Relaxed structures from a DFT study of the reaction O-H* + BCl3 → O-BCl2* + HCl (first ligand exchange) on Ge(100)-(2×1), with one OH and one H on each dimer, and every OH on the same side of the row

They can include metastable forms and reference structures, such as a clean host or a free molecule. Learned potentials proposed many of the starting structures, and made any amorphous part.

A slab (BCl3Ge56H24O4), relaxed in r2SCAN+rVV10 with the first 32 atoms held:
88
Lattice="11.3135 0 0 0 11.3135 0 0 0 27.5" pbc="T T F"
H 3.679 0.85 6.012
H 9.329 0.845 6
H 4.81 1.982 6.005
H 10.466 1.981 6.005
H 0.845 3.673 6
H 6.507 3.678 6.012
H 1.98 4.81 6.005
H 7.639 4.811 6.005
H 3.673 6.502 6
H 9.335 6.507 6.012
H 4.809 7.637 6.005
H 10.467 7.639 6.005
H 0.85 9.335 6.012
H 6.502 9.33 6
H 1.982 10.467 6.005
H 7.637 10.466 6.005
Ge 2.828 0 6.94
Ge 8.485 0 6.94
Ge 0 2.828 6.94
Ge 5.657 2.828 6.94
Ge 2.828 5.657 6.94
Ge 8.485 5.657 6.94
Ge 0 8.485 6.94
Ge 5.657 8.485 6.94
Ge 1.414 1.414 8.354
Ge 7.071 1.414 8.354
Ge 4.243 4.243 8.354
Ge 9.899 4.243 8.354
Ge 1.414 7.071 8.354
Ge 7.071 7.071 8.354
Ge 4.243 9.899 8.354
Ge 9.899 9.899 8.354
Ge 11.293 0.025 9.762
Ge 2.804 2.847 9.762
Ge 8.508 2.824 9.764
Ge 0.014 5.623 9.755
Ge 5.64 5.679 9.765
Ge 2.863 8.469 9.758
Ge 8.459 8.506 9.762
Ge 5.666 11.289 9.757
Ge 4.236 1.409 11.095
Ge 7.086 4.265 11.111
Ge 9.879 7.043 11.08
Ge 1.442 9.919 11.082
Ge 9.903 1.429 11.25
Ge 7.052 9.895 11.247
Ge 1.398 4.229 11.252
Ge 4.253 7.078 11.256
Ge 5.69 2.8 12.432
Ge 0.052 8.428 12.374
Ge 2.809 0.033 12.504
Ge 8.473 5.686 12.53
Ge 8.46 0.021 12.67
Ge 11.293 2.838 12.745
Ge 2.829 5.644 12.673
Ge 5.654 8.495 12.743
Ge 9.976 9.787 13.819
Ge 4.329 4.154 13.919
Ge 6.997 1.484 14.033
Ge 1.352 7.117 13.987
Ge 4.162 9.994 14.031
Ge 1.476 1.394 14.101
Ge 9.8 4.313 14.065
Ge 7.122 7.032 14.124
Ge 0.53 10.677 15.084
Ge 9.126 8.002 15.228
Ge 5.14 0.52 15.307
Ge 3.421 2.352 15.284
Ge 7.936 3.344 15.317
Ge 6.133 5.094 15.271
Ge 10.831 6.158 15.29
Ge 2.327 8.952 15.266
H 5.526 0.152 16.745
H 11.213 5.848 16.743
H 2.607 8.612 16.732
H 8.26 2.973 16.765
O 9.101 8.928 16.814
O 10.998 10.899 16.79
O 3.249 3.159 16.873
O 5.558 5.513 16.91
H 10.278 10.248 17.005
Cl 11.165 2.283 17.137
H 4.867 4.891 17.184
H 2.771 2.595 17.5
H 8.819 8.423 17.585
B 0.135 0.565 17.816
Cl 1.991 0.318 18.009
Cl 10.532 0.252 19.346

A slab (BCl3Ge56H24O4), relaxed in r2SCAN+rVV10 with the first 32 atoms held:
88
Lattice="11.3135 0 0 0 11.3135 0 0 0 27.5" pbc="T T F"
H 3.679 0.85 6.012
H 9.329 0.845 6
H 4.81 1.982 6.005
H 10.466 1.981 6.005
H 0.845 3.673 6
H 6.507 3.678 6.012
H 1.98 4.81 6.005
H 7.639 4.811 6.005
H 3.673 6.502 6
H 9.335 6.507 6.012
H 4.809 7.637 6.005
H 10.467 7.639 6.005
H 0.85 9.335 6.012
H 6.502 9.33 6
H 1.982 10.467 6.005
H 7.637 10.466 6.005
Ge 2.828 0 6.94
Ge 8.485 0 6.94
Ge 0 2.828 6.94
Ge 5.657 2.828 6.94
Ge 2.828 5.657 6.94
Ge 8.485 5.657 6.94
Ge 0 8.485 6.94
Ge 5.657 8.485 6.94
Ge 1.414 1.414 8.354
Ge 7.071 1.414 8.354
Ge 4.243 4.243 8.354
Ge 9.899 4.243 8.354
Ge 1.414 7.071 8.354
Ge 7.071 7.071 8.354
Ge 4.243 9.899 8.354
Ge 9.899 9.899 8.354
Ge 11.292 0.025 9.762
Ge 2.806 2.845 9.762
Ge 8.507 2.823 9.762
Ge 0.016 5.623 9.757
Ge 5.638 5.679 9.765
Ge 2.863 8.469 9.757
Ge 8.46 8.506 9.76
Ge 5.664 11.29 9.762
Ge 4.231 1.409 11.103
Ge 7.083 4.262 11.107
Ge 9.884 7.048 11.08
Ge 1.44 9.918 11.081
Ge 9.901 1.429 11.247
Ge 7.055 9.893 11.248
Ge 1.406 4.228 11.251
Ge 4.251 7.077 11.257
Ge 5.69 2.801 12.438
Ge 0.055 8.433 12.38
Ge 2.805 0.024 12.511
Ge 8.469 5.688 12.515
Ge 8.466 0.018 12.67
Ge 11.298 2.835 12.739
Ge 2.831 5.643 12.68
Ge 5.653 8.494 12.741
Ge 9.99 9.797 13.829
Ge 4.334 4.155 13.931
Ge 7.002 1.48 14.033
Ge 9.807 4.327 14.043
Ge 1.357 7.12 13.99
Ge 4.161 9.989 14.035
Ge 1.468 1.38 14.11
Ge 7.121 7.025 14.114
Ge 0.536 10.662 15.148
Ge 9.112 8.005 15.212
Ge 5.147 0.514 15.309
Ge 3.419 2.343 15.279
Ge 7.961 3.338 15.305
Ge 6.15 5.089 15.281
Ge 10.827 6.171 15.288
Ge 2.344 8.936 15.283
H 5.529 0.149 16.748
H 8.336 2.954 16.742
H 11.199 5.845 16.74
H 2.669 8.568 16.727
O 9.005 8.948 16.782
O 10.935 10.813 16.836
O 3.199 3.139 16.871
O 5.593 5.518 16.922
H 10.164 10.163 16.864
H 4.898 4.909 17.21
H 2.774 2.548 17.508
H 9.041 8.412 17.584
Cl 2.05 0.212 17.799
B 0.332 10.83 18.163
Cl 0.475 9.084 18.754
Cl 10.725 0.576 19.31

A slab (BCl3Ge56H24O4), relaxed in r2SCAN+rVV10 with the first 32 atoms held:
88
Lattice="11.3135 0 0 0 11.3135 0 0 0 27.5" pbc="T T F"
H 3.679 0.85 6.012
H 9.329 0.845 6
H 4.81 1.982 6.005
H 10.466 1.981 6.005
H 0.845 3.673 6
H 6.507 3.678 6.012
H 1.98 4.81 6.005
H 7.639 4.811 6.005
H 3.673 6.502 6
H 9.335 6.507 6.012
H 4.809 7.637 6.005
H 10.467 7.639 6.005
H 0.85 9.335 6.012
H 6.502 9.33 6
H 1.982 10.467 6.005
H 7.637 10.466 6.005
Ge 2.828 0 6.94
Ge 8.485 0 6.94
Ge 0 2.828 6.94
Ge 5.657 2.828 6.94
Ge 2.828 5.657 6.94
Ge 8.485 5.657 6.94
Ge 0 8.485 6.94
Ge 5.657 8.485 6.94
Ge 1.414 1.414 8.354
Ge 7.071 1.414 8.354
Ge 4.243 4.243 8.354
Ge 9.899 4.243 8.354
Ge 1.414 7.071 8.354
Ge 7.071 7.071 8.354
Ge 4.243 9.899 8.354
Ge 9.899 9.899 8.354
Ge 11.292 0.023 9.76
Ge 2.805 2.845 9.761
Ge 8.505 2.822 9.766
Ge 0.014 5.625 9.756
Ge 5.643 5.677 9.762
Ge 2.865 8.465 9.758
Ge 8.46 8.51 9.761
Ge 5.667 11.292 9.76
Ge 4.238 1.415 11.099
Ge 7.079 4.262 11.112
Ge 9.882 7.052 11.079
Ge 1.435 9.909 11.077
Ge 9.895 1.417 11.247
Ge 1.399 4.224 11.249
Ge 7.063 9.906 11.249
Ge 4.264 7.076 11.254
Ge 5.686 2.804 12.45
Ge 0.036 8.446 12.39
Ge 2.813 0.013 12.488
Ge 8.473 5.688 12.514
Ge 8.463 0.024 12.696
Ge 11.286 2.824 12.732
Ge 2.837 5.639 12.663
Ge 5.674 8.496 12.734
Ge 4.318 4.159 13.939
Ge 9.959 9.781 13.875
Ge 9.799 4.306 14.035
Ge 1.361 7.109 13.962
Ge 4.181 9.992 14.016
Ge 1.47 1.365 14.076
Ge 7.005 1.504 14.057
Ge 7.139 7.036 14.118
Ge 0.544 10.65 15.112
Ge 2.351 8.935 15.241
Ge 5.139 0.525 15.304
Ge 3.39 2.332 15.268
Ge 7.934 3.387 15.318
Ge 6.132 5.124 15.262
Ge 10.864 6.121 15.258
Ge 9.163 7.932 15.26
H 11.241 5.803 16.71
H 2.631 8.613 16.714
H 5.487 0.15 16.75
H 8.272 3.106 16.779
Cl 8.624 0.27 16.915
O 3.099 3.032 16.892
O 5.583 5.6 16.896
O 9.3 8.512 16.982
O 11.183 10.614 16.959
Cl 11.144 2.012 17.093
H 10.674 9.764 17.072
H 4.938 4.968 17.241
H 8.632 9.181 17.195
H 2.366 2.605 17.355
B 10.384 0.392 17.602
Cl 10.379 0.148 19.393

A slab (BCl3Ge56H24O4), relaxed in r2SCAN+rVV10 with the first 32 atoms held:
88
Lattice="11.3135 0 0 0 11.3135 0 0 0 27.5" pbc="T T F"
H 3.678 0.85 6.012
H 9.329 0.845 6
H 4.81 1.982 6.005
H 10.466 1.981 6.005
H 0.845 3.673 6
H 6.507 3.678 6.011
H 1.98 4.81 6.005
H 7.639 4.81 6.005
H 3.673 6.502 6
H 9.335 6.507 6.012
H 4.809 7.638 6.005
H 10.467 7.639 6.005
H 0.85 9.335 6.012
H 6.502 9.33 6
H 1.982 10.467 6.005
H 7.637 10.466 6.005
Ge 2.828 0 6.94
Ge 8.485 0 6.94
Ge 0 2.828 6.94
Ge 5.657 2.828 6.94
Ge 2.828 5.657 6.94
Ge 8.485 5.657 6.94
Ge 0 8.485 6.94
Ge 5.657 8.485 6.94
Ge 1.414 1.414 8.354
Ge 7.071 1.414 8.354
Ge 4.243 4.243 8.354
Ge 9.899 4.243 8.354
Ge 1.414 7.071 8.354
Ge 7.071 7.071 8.354
Ge 4.243 9.899 8.354
Ge 9.899 9.899 8.354
Ge 11.293 0.025 9.762
Ge 2.804 2.847 9.761
Ge 8.508 2.824 9.763
Ge 0.015 5.622 9.754
Ge 5.64 5.679 9.765
Ge 2.863 8.469 9.757
Ge 8.46 8.505 9.761
Ge 5.666 11.289 9.757
Ge 4.236 1.408 11.093
Ge 7.086 4.265 11.11
Ge 9.88 7.043 11.078
Ge 1.442 9.919 11.081
Ge 9.904 1.43 11.248
Ge 7.053 9.895 11.245
Ge 1.398 4.228 11.251
Ge 4.253 7.078 11.255
Ge 5.69 2.8 12.43
Ge 0.053 8.428 12.372
Ge 2.81 0.033 12.502
Ge 8.474 5.685 12.527
Ge 8.461 0.022 12.667
Ge 11.294 2.838 12.745
Ge 2.829 5.643 12.672
Ge 5.655 8.494 12.74
Ge 9.976 9.787 13.816
Ge 4.328 4.153 13.916
Ge 6.999 1.484 14.03
Ge 1.352 7.116 13.984
Ge 4.163 9.993 14.028
Ge 1.477 1.394 14.101
Ge 9.801 4.314 14.063
Ge 7.121 7.031 14.12
Ge 0.531 10.674 15.08
Ge 9.123 8.004 15.225
Ge 5.144 0.518 15.305
Ge 3.424 2.349 15.282
Ge 7.936 3.345 15.314
Ge 6.133 5.094 15.266
Ge 10.83 6.161 15.288
Ge 2.328 8.951 15.262
H 5.529 0.151 16.743
H 11.212 5.851 16.741
H 2.606 8.614 16.729
H 8.258 2.974 16.763
O 9.085 8.936 16.807
O 11.008 10.89 16.792
O 3.252 3.158 16.87
O 5.557 5.516 16.905
H 10.276 10.251 17.002
Cl 11.158 2.278 17.122
H 4.866 4.894 17.18
H 2.778 2.592 17.498
H 8.796 8.433 17.577
B 0.136 0.565 17.812
Cl 1.992 0.329 18.01
Cl 10.529 0.259 19.342

A slab (Ge56H24O4), relaxed in r2SCAN+rVV10 with the first 32 atoms held:
84
Lattice="11.3135 0 0 0 11.3135 0 0 0 27.5" pbc="T T F"
H 3.678 0.85 6.012
H 9.329 0.845 6
H 4.81 1.982 6.005
H 10.466 1.981 6.005
H 0.845 3.673 6
H 6.507 3.678 6.011
H 1.98 4.81 6.005
H 7.639 4.81 6.005
H 3.673 6.502 6
H 9.335 6.507 6.012
H 4.809 7.638 6.005
H 10.467 7.639 6.005
H 0.85 9.335 6.012
H 6.502 9.33 6
H 1.982 10.467 6.005
H 7.637 10.466 6.005
Ge 2.828 0 6.94
Ge 8.485 0 6.94
Ge 0 2.828 6.94
Ge 5.657 2.828 6.94
Ge 2.828 5.657 6.94
Ge 8.485 5.657 6.94
Ge 0 8.485 6.94
Ge 5.657 8.485 6.94
Ge 1.414 1.414 8.354
Ge 7.071 1.414 8.354
Ge 4.243 4.243 8.354
Ge 9.899 4.243 8.354
Ge 1.414 7.071 8.354
Ge 7.071 7.071 8.354
Ge 4.243 9.899 8.354
Ge 9.899 9.899 8.354
Ge 11.291 0.019 9.762
Ge 8.503 2.8 9.759
Ge 2.809 2.85 9.76
Ge 0.026 5.642 9.758
Ge 5.634 5.677 9.76
Ge 2.84 8.463 9.762
Ge 8.465 8.507 9.76
Ge 5.681 11.299 9.761
Ge 4.249 1.423 11.095
Ge 7.064 4.232 11.086
Ge 9.913 7.083 11.089
Ge 1.403 9.893 11.1
Ge 1.419 4.248 11.248
Ge 4.233 7.067 11.247
Ge 7.076 9.905 11.249
Ge 9.894 1.407 11.252
Ge 8.514 5.631 12.419
Ge 2.848 11.295 12.442
Ge 5.649 2.841 12.485
Ge 11.298 8.497 12.496
Ge 0.004 2.827 12.687
Ge 2.824 5.66 12.722
Ge 5.651 8.487 12.683
Ge 8.486 11.309 12.726
Ge 7.164 6.99 13.916
Ge 1.494 1.331 13.959
Ge 6.995 1.487 14.017
Ge 9.84 4.31 13.999
Ge 1.335 7.148 14.026
Ge 4.173 9.96 14.011
Ge 4.306 4.186 14.063
Ge 9.955 9.832 14.08
Ge 3.37 2.242 15.247
Ge 6.256 5.151 15.222
Ge 5.154 0.492 15.28
Ge 7.989 3.336 15.266
Ge 10.788 6.168 15.277
Ge 8.976 7.916 15.266
Ge 2.316 9.003 15.283
Ge 0.557 10.798 15.264
H 5.504 0.138 16.731
H 8.35 2.996 16.721
H 11.151 5.777 16.72
H 2.687 8.65 16.731
O 0.116 0.004 16.922
O 6.032 5.885 16.862
O 8.392 8.286 16.914
O 2.922 2.504 16.982
H 2.33 3.257 17.08
H 7.68 7.673 17.146
H 0.831 0.525 17.308
H 5.757 5.241 17.523

A slab (BCl2Ge56H23O4), relaxed in r2SCAN+rVV10 with the first 32 atoms held:
86
Lattice="11.3135 0 0 0 11.3135 0 0 0 27.5" pbc="T T F"
H 3.679 0.85 6.012
H 9.329 0.845 6
H 4.81 1.982 6.005
H 10.466 1.981 6.005
H 0.845 3.673 6
H 6.507 3.678 6.012
H 1.98 4.81 6.005
H 7.639 4.811 6.005
H 3.673 6.502 6
H 9.335 6.507 6.012
H 4.809 7.637 6.005
H 10.467 7.639 6.005
H 0.85 9.335 6.012
H 6.502 9.33 6
H 1.982 10.467 6.005
H 7.637 10.466 6.005
Ge 2.828 0 6.94
Ge 8.485 0 6.94
Ge 0 2.828 6.94
Ge 5.657 2.828 6.94
Ge 2.828 5.657 6.94
Ge 8.485 5.657 6.94
Ge 0 8.485 6.94
Ge 5.657 8.485 6.94
Ge 1.414 1.414 8.354
Ge 7.071 1.414 8.354
Ge 4.243 4.243 8.354
Ge 9.899 4.243 8.354
Ge 1.414 7.071 8.354
Ge 7.071 7.071 8.354
Ge 4.243 9.899 8.354
Ge 9.899 9.899 8.354
Ge 11.294 0.021 9.763
Ge 2.806 2.848 9.761
Ge 8.512 2.806 9.757
Ge 0.017 5.636 9.758
Ge 5.635 5.68 9.76
Ge 2.845 8.474 9.763
Ge 8.462 8.507 9.761
Ge 5.676 11.29 9.759
Ge 4.241 1.41 11.091
Ge 7.082 4.245 11.08
Ge 9.896 7.069 11.09
Ge 1.414 9.909 11.107
Ge 1.407 4.238 11.247
Ge 4.239 7.078 11.246
Ge 9.903 1.412 11.254
Ge 7.067 9.898 11.253
Ge 5.683 2.813 12.433
Ge 2.832 0.011 12.486
Ge 8.489 5.651 12.461
Ge 0.001 8.475 12.459
Ge 8.483 0.001 12.706
Ge 11.31 2.83 12.718
Ge 2.82 5.661 12.687
Ge 5.65 8.488 12.712
Ge 4.331 4.173 13.939
Ge 1.5 1.373 14.049
Ge 7.004 1.487 14.012
Ge 9.821 4.315 14.021
Ge 7.141 6.997 14.003
Ge 1.334 7.131 14.01
Ge 9.956 9.811 14.001
Ge 4.171 9.976 14.033
Ge 6.179 5.116 15.232
Ge 0.552 10.743 15.201
Ge 5.159 0.515 15.288
Ge 3.429 2.338 15.252
Ge 7.964 3.343 15.279
Ge 10.798 6.163 15.285
Ge 9.017 7.941 15.268
Ge 2.328 8.964 15.286
H 5.54 0.161 16.732
H 8.326 2.973 16.725
H 11.175 5.789 16.727
H 2.67 8.576 16.729
O 3.192 3.098 16.867
O 5.714 5.656 16.88
O 8.578 8.49 16.915
O 11.225 11.238 16.853
H 5.047 5.064 17.253
H 7.948 7.888 17.328
H 2.929 2.446 17.529
B 0.543 0.264 17.957
Cl 2.332 0.143 18.102
Cl 10.985 0.87 19.354

A slab (BCl2Ge56H23O4), relaxed in r2SCAN+rVV10 with the first 32 atoms held:
86
Lattice="11.3135 0 0 0 11.3135 0 0 0 27.5" pbc="T T F"
H 3.679 0.85 6.012
H 9.329 0.845 6
H 4.81 1.982 6.005
H 10.466 1.981 6.005
H 0.845 3.673 6
H 6.507 3.678 6.012
H 1.98 4.81 6.005
H 7.639 4.811 6.005
H 3.673 6.502 6
H 9.335 6.507 6.012
H 4.809 7.637 6.005
H 10.467 7.639 6.005
H 0.85 9.335 6.012
H 6.502 9.33 6
H 1.982 10.467 6.005
H 7.637 10.466 6.005
Ge 2.828 0 6.94
Ge 8.485 0 6.94
Ge 0 2.828 6.94
Ge 5.657 2.828 6.94
Ge 2.828 5.657 6.94
Ge 8.485 5.657 6.94
Ge 0 8.485 6.94
Ge 5.657 8.485 6.94
Ge 1.414 1.414 8.354
Ge 7.071 1.414 8.354
Ge 4.243 4.243 8.354
Ge 9.899 4.243 8.354
Ge 1.414 7.071 8.354
Ge 7.071 7.071 8.354
Ge 4.243 9.899 8.354
Ge 9.899 9.899 8.354
Ge 11.294 0.023 9.762
Ge 2.805 2.847 9.76
Ge 8.513 2.814 9.758
Ge 0.012 5.632 9.76
Ge 5.637 5.68 9.761
Ge 2.852 8.474 9.762
Ge 8.462 8.505 9.761
Ge 5.673 11.285 9.76
Ge 4.234 1.403 11.089
Ge 7.086 4.254 11.087
Ge 9.883 7.059 11.093
Ge 1.422 9.912 11.1
Ge 1.403 4.234 11.246
Ge 4.248 7.082 11.249
Ge 9.905 1.421 11.251
Ge 7.066 9.894 11.254
Ge 5.693 2.798 12.415
Ge 0.019 8.457 12.429
Ge 2.819 0.018 12.5
Ge 8.467 5.669 12.497
Ge 8.483 0.007 12.69
Ge 11.303 2.835 12.73
Ge 2.823 5.656 12.672
Ge 5.659 8.485 12.731
Ge 4.344 4.167 13.896
Ge 9.97 9.804 13.939
Ge 7.009 1.487 14.011
Ge 9.813 4.324 14.034
Ge 1.34 7.12 13.998
Ge 4.175 9.982 14.03
Ge 1.488 1.383 14.084
Ge 7.128 7.006 14.081
Ge 3.443 2.355 15.237
Ge 0.55 10.706 15.18
Ge 5.159 0.52 15.287
Ge 7.956 3.346 15.288
Ge 6.142 5.092 15.265
Ge 10.803 6.175 15.289
Ge 9.041 7.975 15.273
Ge 2.338 8.952 15.266
H 5.534 0.17 16.734
H 8.322 2.954 16.727
H 11.196 5.812 16.728
H 2.652 8.587 16.722
O 3.243 3.165 16.838
O 5.528 5.461 16.9
O 8.587 8.513 16.918
O 11.169 10.965 16.884
H 4.815 4.841 17.119
H 9.176 9.213 17.225
H 2.929 2.556 17.518
B 0.484 11.271 18.005
Cl 2.258 0.224 18.055
Cl 10.922 0.093 19.519

A slab (BCl2Ge56H23O4), relaxed in r2SCAN+rVV10 with the first 32 atoms held:
86
Lattice="11.3135 0 0 0 11.3135 0 0 0 27.5" pbc="T T F"
H 3.679 0.85 6.012
H 9.329 0.845 6
H 4.81 1.982 6.005
H 10.466 1.981 6.005
H 0.845 3.673 6
H 6.507 3.678 6.012
H 1.98 4.81 6.005
H 7.639 4.811 6.005
H 3.673 6.502 6
H 9.335 6.507 6.012
H 4.809 7.637 6.005
H 10.467 7.639 6.005
H 0.85 9.335 6.012
H 6.502 9.33 6
H 1.982 10.467 6.005
H 7.637 10.466 6.005
Ge 2.828 0 6.94
Ge 8.485 0 6.94
Ge 0 2.828 6.94
Ge 5.657 2.828 6.94
Ge 2.828 5.657 6.94
Ge 8.485 5.657 6.94
Ge 0 8.485 6.94
Ge 5.657 8.485 6.94
Ge 1.414 1.414 8.354
Ge 7.071 1.414 8.354
Ge 4.243 4.243 8.354
Ge 9.899 4.243 8.354
Ge 1.414 7.071 8.354
Ge 7.071 7.071 8.354
Ge 4.243 9.899 8.354
Ge 9.899 9.899 8.354
Ge 11.294 0.021 9.761
Ge 2.805 2.848 9.76
Ge 8.514 2.809 9.757
Ge 0.011 5.637 9.761
Ge 5.637 5.68 9.759
Ge 2.848 8.474 9.763
Ge 8.462 8.506 9.763
Ge 5.677 11.285 9.758
Ge 4.24 1.403 11.083
Ge 7.086 4.251 11.081
Ge 9.887 7.067 11.1
Ge 1.415 9.91 11.105
Ge 1.403 4.239 11.244
Ge 4.247 7.082 11.246
Ge 9.904 1.412 11.252
Ge 7.067 9.894 11.256
Ge 5.69 2.803 12.414
Ge 2.827 0.015 12.487
Ge 8.471 5.663 12.487
Ge 0.004 8.474 12.455
Ge 11.306 2.831 12.718
Ge 2.822 5.662 12.673
Ge 5.657 8.484 12.728
Ge 8.486 11.312 12.703
Ge 4.341 4.169 13.898
Ge 7.008 1.49 14.006
Ge 9.813 4.31 14.023
Ge 1.345 7.131 14.001
Ge 9.956 9.805 13.998
Ge 4.167 9.978 14.03
Ge 1.495 1.377 14.054
Ge 7.131 7.001 14.065
Ge 3.433 2.355 15.231
Ge 0.548 10.74 15.199
Ge 5.153 0.525 15.274
Ge 7.956 3.344 15.288
Ge 6.146 5.096 15.255
Ge 10.827 6.142 15.279
Ge 9.066 7.909 15.291
Ge 2.327 8.965 15.286
H 5.529 0.178 16.725
H 8.325 2.954 16.727
H 11.202 5.784 16.722
H 2.666 8.581 16.73
O 3.233 3.152 16.837
O 5.542 5.505 16.887
O 11.217 11.216 16.858
O 8.814 8.243 17.03
H 4.836 4.887 17.129
H 8.099 8.866 17.197
H 2.963 2.524 17.519
B 0.545 0.25 17.956
Cl 2.34 0.196 18.062
Cl 10.995 0.802 19.379

A slab (BCl2Ge56H23O4), relaxed in r2SCAN+rVV10 with the first 32 atoms held:
86
Lattice="11.3135 0 0 0 11.3135 0 0 0 27.5" pbc="T T F"
H 3.678 0.85 6.012
H 9.329 0.845 6
H 4.81 1.982 6.005
H 10.466 1.981 6.005
H 0.845 3.673 6
H 6.507 3.678 6.011
H 1.98 4.81 6.005
H 7.639 4.81 6.005
H 3.673 6.502 6
H 9.335 6.507 6.012
H 4.809 7.638 6.005
H 10.467 7.639 6.005
H 0.85 9.335 6.012
H 6.502 9.33 6
H 1.982 10.467 6.005
H 7.637 10.466 6.005
Ge 2.828 0 6.94
Ge 8.485 0 6.94
Ge 0 2.828 6.94
Ge 5.657 2.828 6.94
Ge 2.828 5.657 6.94
Ge 8.485 5.657 6.94
Ge 0 8.485 6.94
Ge 5.657 8.485 6.94
Ge 1.414 1.414 8.354
Ge 7.071 1.414 8.354
Ge 4.243 4.243 8.354
Ge 9.899 4.243 8.354
Ge 1.414 7.071 8.354
Ge 7.071 7.071 8.354
Ge 4.243 9.899 8.354
Ge 9.899 9.899 8.354
Ge 11.294 0.021 9.762
Ge 2.807 2.848 9.76
Ge 8.513 2.805 9.756
Ge 0.018 5.636 9.758
Ge 5.635 5.68 9.76
Ge 2.844 8.474 9.763
Ge 8.462 8.507 9.761
Ge 5.676 11.29 9.759
Ge 4.241 1.409 11.09
Ge 7.082 4.244 11.077
Ge 9.897 7.07 11.089
Ge 1.414 9.91 11.107
Ge 1.407 4.238 11.246
Ge 4.239 7.079 11.245
Ge 9.904 1.412 11.254
Ge 7.068 9.898 11.253
Ge 5.683 2.813 12.431
Ge 2.832 0.011 12.487
Ge 8.491 5.649 12.456
Ge 0 8.477 12.459
Ge 8.483 0.001 12.706
Ge 11.311 2.829 12.718
Ge 2.82 5.661 12.685
Ge 5.65 8.488 12.711
Ge 4.332 4.174 13.935
Ge 1.501 1.374 14.049
Ge 7.004 1.487 14.01
Ge 9.821 4.315 14.018
Ge 7.141 6.994 13.996
Ge 1.334 7.132 14.008
Ge 9.956 9.812 14.005
Ge 4.172 9.976 14.033
Ge 3.431 2.34 15.249
Ge 6.181 5.115 15.227
Ge 0.554 10.743 15.202
Ge 5.159 0.517 15.286
Ge 7.965 3.343 15.277
Ge 10.798 6.164 15.282
Ge 9.014 7.937 15.263
Ge 2.328 8.963 15.285
H 5.537 0.168 16.733
H 8.327 2.974 16.723
H 11.176 5.794 16.724
H 2.662 8.582 16.731
O 3.197 3.104 16.862
O 5.715 5.658 16.874
O 8.56 8.474 16.91
O 11.238 11.229 16.862
H 5.049 5.066 17.246
H 7.925 7.87 17.312
H 2.942 2.452 17.528
B 0.565 0.25 17.963
Cl 2.357 0.143 18.088
Cl 11.02 0.833 19.376

A slab (BCl2Ge56H23O4), relaxed in r2SCAN+rVV10 with the first 32 atoms held:
86
Lattice="11.3135 0 0 0 11.3135 0 0 0 27.5" pbc="T T F"
H 3.678 0.85 6.012
H 9.329 0.845 6
H 4.81 1.982 6.005
H 10.466 1.981 6.005
H 0.845 3.673 6
H 6.507 3.678 6.011
H 1.98 4.81 6.005
H 7.639 4.81 6.005
H 3.673 6.502 6
H 9.335 6.507 6.012
H 4.809 7.638 6.005
H 10.467 7.639 6.005
H 0.85 9.335 6.012
H 6.502 9.33 6
H 1.982 10.467 6.005
H 7.637 10.466 6.005
Ge 2.828 0 6.94
Ge 8.485 0 6.94
Ge 0 2.828 6.94
Ge 5.657 2.828 6.94
Ge 2.828 5.657 6.94
Ge 8.485 5.657 6.94
Ge 0 8.485 6.94
Ge 5.657 8.485 6.94
Ge 1.414 1.414 8.354
Ge 7.071 1.414 8.354
Ge 4.243 4.243 8.354
Ge 9.899 4.243 8.354
Ge 1.414 7.071 8.354
Ge 7.071 7.071 8.354
Ge 4.243 9.899 8.354
Ge 9.899 9.899 8.354
Ge 11.292 0.018 9.763
Ge 8.503 2.799 9.759
Ge 2.809 2.851 9.761
Ge 0.026 5.641 9.756
Ge 5.635 5.677 9.761
Ge 2.84 8.464 9.762
Ge 8.464 8.51 9.761
Ge 5.682 11.299 9.758
Ge 4.257 1.427 11.091
Ge 7.066 4.231 11.085
Ge 9.913 7.082 11.084
Ge 1.404 9.894 11.103
Ge 1.415 4.247 11.248
Ge 4.233 7.067 11.247
Ge 9.891 1.402 11.254
Ge 7.077 9.911 11.251
Ge 8.516 5.631 12.416
Ge 2.859 11.299 12.437
Ge 5.658 2.838 12.487
Ge 11.294 8.495 12.495
Ge 8.479 0.003 12.74
Ge 11.306 2.829 12.688
Ge 2.822 5.658 12.718
Ge 5.652 8.491 12.68
Ge 1.505 1.343 13.946
Ge 7.159 6.988 13.906
Ge 6.995 1.497 14.042
Ge 4.299 4.179 14.046
Ge 9.832 4.312 14.004
Ge 1.33 7.139 14.022
Ge 4.188 9.974 14.012
Ge 9.926 9.81 14.085
Ge 6.227 5.165 15.212
Ge 0.589 10.764 15.181
Ge 5.141 0.512 15.296
Ge 3.35 2.278 15.263
Ge 7.971 3.366 15.279
Ge 10.796 6.155 15.286
Ge 8.971 7.881 15.277
Ge 2.341 8.983 15.273
H 5.496 0.135 16.741
H 8.332 3.066 16.739
H 11.158 5.768 16.727
H 2.676 8.666 16.736
O 5.986 5.918 16.837
O 0.42 0.121 16.889
O 2.896 2.824 16.911
O 8.379 8.208 16.932
Cl 9.009 0.116 17.115
H 7.656 7.599 17.14
H 2.293 2.206 17.342
H 5.555 5.327 17.465
B 10.673 0.518 17.576
Cl 10.907 1.512 19.016
